Relaxed structures from a DFT study of Zn(Me-amd) adsorbed on Cu(111)

They can include metastable forms and reference structures, such as a clean host or a free molecule. Learned potentials proposed many of the starting structures, and made any amorphous part.

A slab (C4Cu64H9N2Zn), relaxed in rev-vdW-DF2 with the first 32 atoms held:
80
Lattice="10.2041 0 0 -5.102 8.837 0 0 0 25" pbc="T T F"
Cu 1.276 0.736 6
Cu 3.826 0.736 6
Cu 6.378 0.736 6
Cu 8.929 0.736 6
Cu 0 2.946 6
Cu 2.551 2.946 6
Cu 5.102 2.946 6
Cu 7.653 2.946 6
Cu -1.276 5.155 6
Cu 1.275 5.155 6
Cu 3.826 5.155 6
Cu 6.378 5.155 6
Cu -2.551 7.364 6
Cu 0 7.364 6
Cu 2.551 7.364 6
Cu 5.102 7.364 6
Cu 0 0 8.083
Cu 2.551 0 8.083
Cu 5.102 0 8.083
Cu 7.653 0 8.083
Cu -1.276 2.209 8.083
Cu 1.275 2.209 8.083
Cu 3.826 2.209 8.083
Cu 6.378 2.209 8.083
Cu -2.551 4.418 8.083
Cu 0 4.418 8.083
Cu 2.551 4.418 8.083
Cu 5.102 4.418 8.083
Cu -3.827 6.628 8.083
Cu -1.276 6.628 8.083
Cu 1.276 6.628 8.083
Cu 3.826 6.628 8.083
Cu 2.52 1.499 10.145
Cu 1.238 3.704 10.145
Cu 6.35 3.697 10.143
Cu -0.028 5.911 10.149
Cu -3.84 8.132 10.118
Cu -1.302 8.122 10.144
Cu 1.241 8.121 10.133
Cu 3.79 8.118 10.11
Cu -0.045 1.484 10.166
Cu 5.073 1.495 10.153
Cu 7.627 1.48 10.159
Cu -1.306 3.7 10.152
Cu 3.79 3.727 10.194
Cu -2.584 5.91 10.151
Cu 2.545 5.897 10.207
Cu 5.045 5.883 10.179
Cu 5.128 7.398 12.088
Cu 1.239 0.763 12.223
Cu 3.786 0.762 12.204
Cu 6.327 0.766 12.242
Cu -0.049 2.963 12.222
Cu 2.49 2.965 12.176
Cu 5.076 2.969 12.187
Cu 7.62 2.963 12.216
Cu -1.313 5.175 12.226
Cu 1.216 5.172 12.212
Cu 6.363 5.167 12.199
Cu -2.571 7.389 12.205
Cu -0.049 7.388 12.21
Cu 2.459 7.41 12.174
Cu 8.877 0.752 12.271
Cu 3.799 5.229 12.601
Zn 3.838 7.885 14.068
H 2.558 3.386 14.51
N 3.962 4.937 14.623
H 4.206 2.806 14.837
C 3.488 3.622 15.055
N 4.873 6.934 15.389
C 4.742 5.603 15.477
H -3.289 7.31 15.888
H -4.371 8.712 15.922
H 3.243 3.6 16.131
C -4.31 7.639 16.154
H 5.507 3.796 16.412
C 5.512 4.88 16.559
H 6.557 5.218 16.551
H 5.762 7.522 17.243
H 5.106 5.104 17.559

A slab (C4Cu64H9N2Zn), relaxed in rev-vdW-DF2 with the first 32 atoms held:
80
Lattice="10.2041 0 0 -5.102 8.837 0 0 0 25" pbc="T T F"
Cu 1.276 0.736 6
Cu 3.826 0.736 6
Cu 6.378 0.736 6
Cu 8.929 0.736 6
Cu 0 2.946 6
Cu 2.551 2.946 6
Cu 5.102 2.946 6
Cu 7.653 2.946 6
Cu -1.276 5.155 6
Cu 1.275 5.155 6
Cu 3.826 5.155 6
Cu 6.378 5.155 6
Cu -2.551 7.364 6
Cu 0 7.364 6
Cu 2.551 7.364 6
Cu 5.102 7.364 6
Cu 0 0 8.083
Cu 2.551 0 8.083
Cu 5.102 0 8.083
Cu 7.653 0 8.083
Cu -1.276 2.209 8.083
Cu 1.275 2.209 8.083
Cu 3.826 2.209 8.083
Cu 6.378 2.209 8.083
Cu -2.551 4.418 8.083
Cu 0 4.418 8.083
Cu 2.551 4.418 8.083
Cu 5.102 4.418 8.083
Cu -3.827 6.628 8.083
Cu -1.276 6.628 8.083
Cu 1.276 6.628 8.083
Cu 3.826 6.628 8.083
Cu -0.028 1.492 10.135
Cu 7.619 1.489 10.133
Cu -1.304 3.704 10.135
Cu 2.519 1.493 10.159
Cu 5.072 1.491 10.159
Cu 1.235 3.699 10.161
Cu 3.792 3.702 10.154
Cu 6.349 3.699 10.152
Cu -2.581 5.908 10.159
Cu -0.032 5.909 10.157
Cu 2.517 5.909 10.15
Cu 5.068 5.909 10.152
Cu -3.86 8.12 10.159
Cu -1.306 8.119 10.157
Cu 1.244 8.12 10.156
Cu 3.793 8.121 10.153
Cu 8.894 0.748 12.195
Cu 1.238 0.759 12.223
Cu 3.792 0.758 12.221
Cu 6.347 0.761 12.226
Cu -0.041 2.967 12.232
Cu 2.51 2.969 12.22
Cu 5.061 2.97 12.215
Cu 7.61 2.976 12.199
Cu -1.311 5.175 12.226
Cu 1.237 5.178 12.222
Cu 3.786 5.178 12.221
Cu 6.336 5.181 12.215
Cu -2.587 7.386 12.222
Cu -0.035 7.387 12.225
Cu 2.512 7.383 12.219
Cu 5.064 7.382 12.215
Zn 8.808 2.199 14.219
H -4.761 8.363 15.52
H 6.446 4.336 15.562
N 9.176 1.048 15.85
N 7.743 2.743 15.857
C 6.625 3.539 16.299
H 3.968 7.809 16.336
C 4.687 8.647 16.267
H 5.688 2.957 16.386
C 8.209 1.68 16.517
H -5 8.736 17.24
H 6.812 4.027 17.275
H 6.683 0.756 17.697
C 7.663 1.238 17.843
H 8.328 0.52 18.337
H 7.507 2.1 18.505

A slab (C4Cu64H9N2Zn), relaxed in rev-vdW-DF2 with the first 32 atoms held:
80
Lattice="10.2041 0 0 -5.102 8.837 0 0 0 25" pbc="T T F"
Cu 1.276 0.736 6
Cu 3.826 0.736 6
Cu 6.378 0.736 6
Cu 8.929 0.736 6
Cu 0 2.946 6
Cu 2.551 2.946 6
Cu 5.102 2.946 6
Cu 7.653 2.946 6
Cu -1.276 5.155 6
Cu 1.275 5.155 6
Cu 3.826 5.155 6
Cu 6.378 5.155 6
Cu -2.551 7.364 6
Cu 0 7.364 6
Cu 2.551 7.364 6
Cu 5.102 7.364 6
Cu 0 0 8.083
Cu 2.551 0 8.083
Cu 5.102 0 8.083
Cu 7.653 0 8.083
Cu -1.276 2.209 8.083
Cu 1.275 2.209 8.083
Cu 3.826 2.209 8.083
Cu 6.378 2.209 8.083
Cu -2.551 4.418 8.083
Cu 0 4.418 8.083
Cu 2.551 4.418 8.083
Cu 5.102 4.418 8.083
Cu -3.827 6.628 8.083
Cu -1.276 6.628 8.083
Cu 1.276 6.628 8.083
Cu 3.826 6.628 8.083
Cu 7.607 1.496 10.123
Cu -1.311 3.698 10.143
Cu 1.246 3.698 10.136
Cu 3.806 3.69 10.127
Cu 6.345 3.706 10.145
Cu -2.586 5.914 10.144
Cu -0.033 5.91 10.149
Cu 2.517 5.903 10.125
Cu -1.312 8.116 10.144
Cu 1.236 8.131 10.13
Cu -0.001 1.488 10.156
Cu 2.5 1.468 10.184
Cu 5.085 1.481 10.168
Cu 5.07 5.945 10.188
Cu -3.884 8.133 10.229
Cu 3.808 8.114 10.161
Cu 8.891 0.841 12.105
Cu 2.454 7.331 12.131
Cu 3.826 0.747 12.192
Cu -0.037 3.003 12.186
Cu 2.529 2.984 12.164
Cu 5.076 2.958 12.209
Cu 7.61 2.984 12.218
Cu 3.773 5.146 12.169
Cu -1.315 5.175 12.221
Cu 1.227 5.164 12.209
Cu 6.347 5.166 12.199
Cu -2.561 7.363 12.195
Cu -0.044 7.375 12.22
Cu 6.378 0.736 12.306
Cu 1.242 0.761 12.393
Cu 5.038 7.374 12.389
Zn 2.952 8.646 14.108
N 1.232 0.607 14.394
H 2.086 2.517 14.46
N 4.948 7.577 14.46
H 3.834 5.809 14.612
C 1.989 1.634 15.111
C -4.382 8.435 15.071
H 5.506 5.643 15.185
C 4.636 6.324 15.164
H 3.012 1.297 15.357
H 1.481 1.964 16.032
H 4.282 6.481 16.197
C -4.039 8.198 16.523
H -3.669 7.171 16.652
H 1.833 0.045 16.887
H 5.274 8.303 17.161

A slab (C4Cu64H9N2Zn), relaxed in rev-vdW-DF2 with the first 32 atoms held:
80
Lattice="10.2041 0 0 -5.102 8.837 0 0 0 25" pbc="T T F"
Cu 1.276 0.736 6
Cu 3.826 0.736 6
Cu 6.378 0.736 6
Cu 8.929 0.736 6
Cu 0 2.946 6
Cu 2.551 2.946 6
Cu 5.102 2.946 6
Cu 7.653 2.946 6
Cu -1.276 5.155 6
Cu 1.275 5.155 6
Cu 3.826 5.155 6
Cu 6.378 5.155 6
Cu -2.551 7.364 6
Cu 0 7.364 6
Cu 2.551 7.364 6
Cu 5.102 7.364 6
Cu 0 0 8.083
Cu 2.551 0 8.083
Cu 5.102 0 8.083
Cu 7.653 0 8.083
Cu -1.276 2.209 8.083
Cu 1.275 2.209 8.083
Cu 3.826 2.209 8.083
Cu 6.378 2.209 8.083
Cu -2.551 4.418 8.083
Cu 0 4.418 8.083
Cu 2.551 4.418 8.083
Cu 5.102 4.418 8.083
Cu -3.827 6.628 8.083
Cu -1.276 6.628 8.083
Cu 1.276 6.628 8.083
Cu 3.826 6.628 8.083
Cu 3.792 3.699 10.134
Cu 6.348 3.7 10.135
Cu 5.072 5.914 10.132
Cu -0.031 1.491 10.157
Cu 2.519 1.491 10.155
Cu 5.068 1.495 10.154
Cu 7.62 1.491 10.158
Cu -1.308 3.702 10.158
Cu 1.246 3.701 10.158
Cu -2.589 5.909 10.158
Cu -0.033 5.912 10.152
Cu 2.523 5.908 10.153
Cu -3.86 8.118 10.159
Cu -1.309 8.12 10.15
Cu 1.242 8.119 10.153
Cu 3.798 8.117 10.161
Cu 1.239 0.757 12.225
Cu 3.787 0.758 12.22
Cu 6.338 0.759 12.216
Cu 8.893 0.757 12.22
Cu -0.036 2.967 12.223
Cu 2.517 2.968 12.223
Cu 5.065 2.964 12.205
Cu 7.616 2.968 12.221
Cu -1.313 5.178 12.217
Cu 1.234 5.178 12.214
Cu 3.783 5.183 12.203
Cu 6.342 5.182 12.215
Cu -2.587 7.389 12.221
Cu -0.04 7.388 12.22
Cu 2.51 7.389 12.217
Cu 5.065 7.378 12.234
Zn 5.029 4.509 14.22
H 1.879 5.004 15.535
H 7.989 3.401 15.59
N 5.999 3.904 15.889
N 3.848 4.452 15.875
C 2.483 4.543 16.33
C 7.219 3.309 16.371
H 2.034 3.555 16.549
H 7.113 2.232 16.6
C 4.855 3.934 16.579
H 2.376 5.175 17.231
H 7.608 3.811 17.277
H 4.738 2.308 17.966
C 4.733 3.41 17.98
H 3.806 3.744 18.46
H 5.59 3.73 18.588

A slab (C4Cu64H9N2Zn), relaxed in rev-vdW-DF2 with the first 32 atoms held:
80
Lattice="10.2041 0 0 -5.102 8.837 0 0 0 25" pbc="T T F"
Cu 1.276 0.736 6
Cu 3.826 0.736 6
Cu 6.378 0.736 6
Cu 8.929 0.736 6
Cu 0 2.946 6
Cu 2.551 2.946 6
Cu 5.102 2.946 6
Cu 7.653 2.946 6
Cu -1.276 5.155 6
Cu 1.275 5.155 6
Cu 3.826 5.155 6
Cu 6.378 5.155 6
Cu -2.551 7.364 6
Cu 0 7.364 6
Cu 2.551 7.364 6
Cu 5.102 7.364 6
Cu 0 0 8.083
Cu 2.551 0 8.083
Cu 5.102 0 8.083
Cu 7.653 0 8.083
Cu -1.276 2.209 8.083
Cu 1.275 2.209 8.083
Cu 3.826 2.209 8.083
Cu 6.378 2.209 8.083
Cu -2.551 4.418 8.083
Cu 0 4.418 8.083
Cu 2.551 4.418 8.083
Cu 5.102 4.418 8.083
Cu -3.827 6.628 8.083
Cu -1.276 6.628 8.083
Cu 1.276 6.628 8.083
Cu 3.826 6.628 8.083
Cu -0.03 1.497 10.14
Cu 7.617 1.496 10.124
Cu 1.245 3.695 10.146
Cu -2.587 5.911 10.146
Cu -0.03 5.911 10.149
Cu 2.521 5.891 10.122
Cu -1.308 8.122 10.144
Cu 1.237 8.13 10.116
Cu 2.522 1.487 10.151
Cu 5.086 1.486 10.163
Cu -1.31 3.697 10.153
Cu 3.801 3.696 10.15
Cu 6.345 3.701 10.153
Cu 5.062 5.945 10.207
Cu -3.891 8.11 10.207
Cu 3.819 8.113 10.171
Cu 2.474 7.321 12.094
Cu 1.244 0.779 12.207
Cu 3.8 0.759 12.215
Cu 8.91 0.819 12.164
Cu -0.032 2.984 12.218
Cu 2.517 2.965 12.221
Cu 5.07 2.963 12.221
Cu 7.614 2.977 12.23
Cu -1.311 5.178 12.211
Cu 1.227 5.16 12.213
Cu 3.779 5.153 12.207
Cu 6.341 5.17 12.193
Cu -2.571 7.391 12.175
Cu -0.036 7.389 12.217
Cu 6.359 0.757 12.256
Cu 5.017 7.406 12.623
Zn 2.698 8.698 14.056
H -2.935 7.599 14.473
N 5.224 7.168 14.647
H -3.254 5.897 14.872
C -3.594 6.935 15.058
N 3.055 7.417 15.449
C 4.28 6.879 15.542
H 1.052 7.509 16.038
H 1.73 5.874 16.102
H -3.425 7.179 16.121
C 1.96 6.939 16.283
H 5.483 5.37 16.542
C 4.554 5.929 16.687
H 3.731 5.205 16.767
H 2.159 7.073 17.36
H 4.61 6.464 17.649
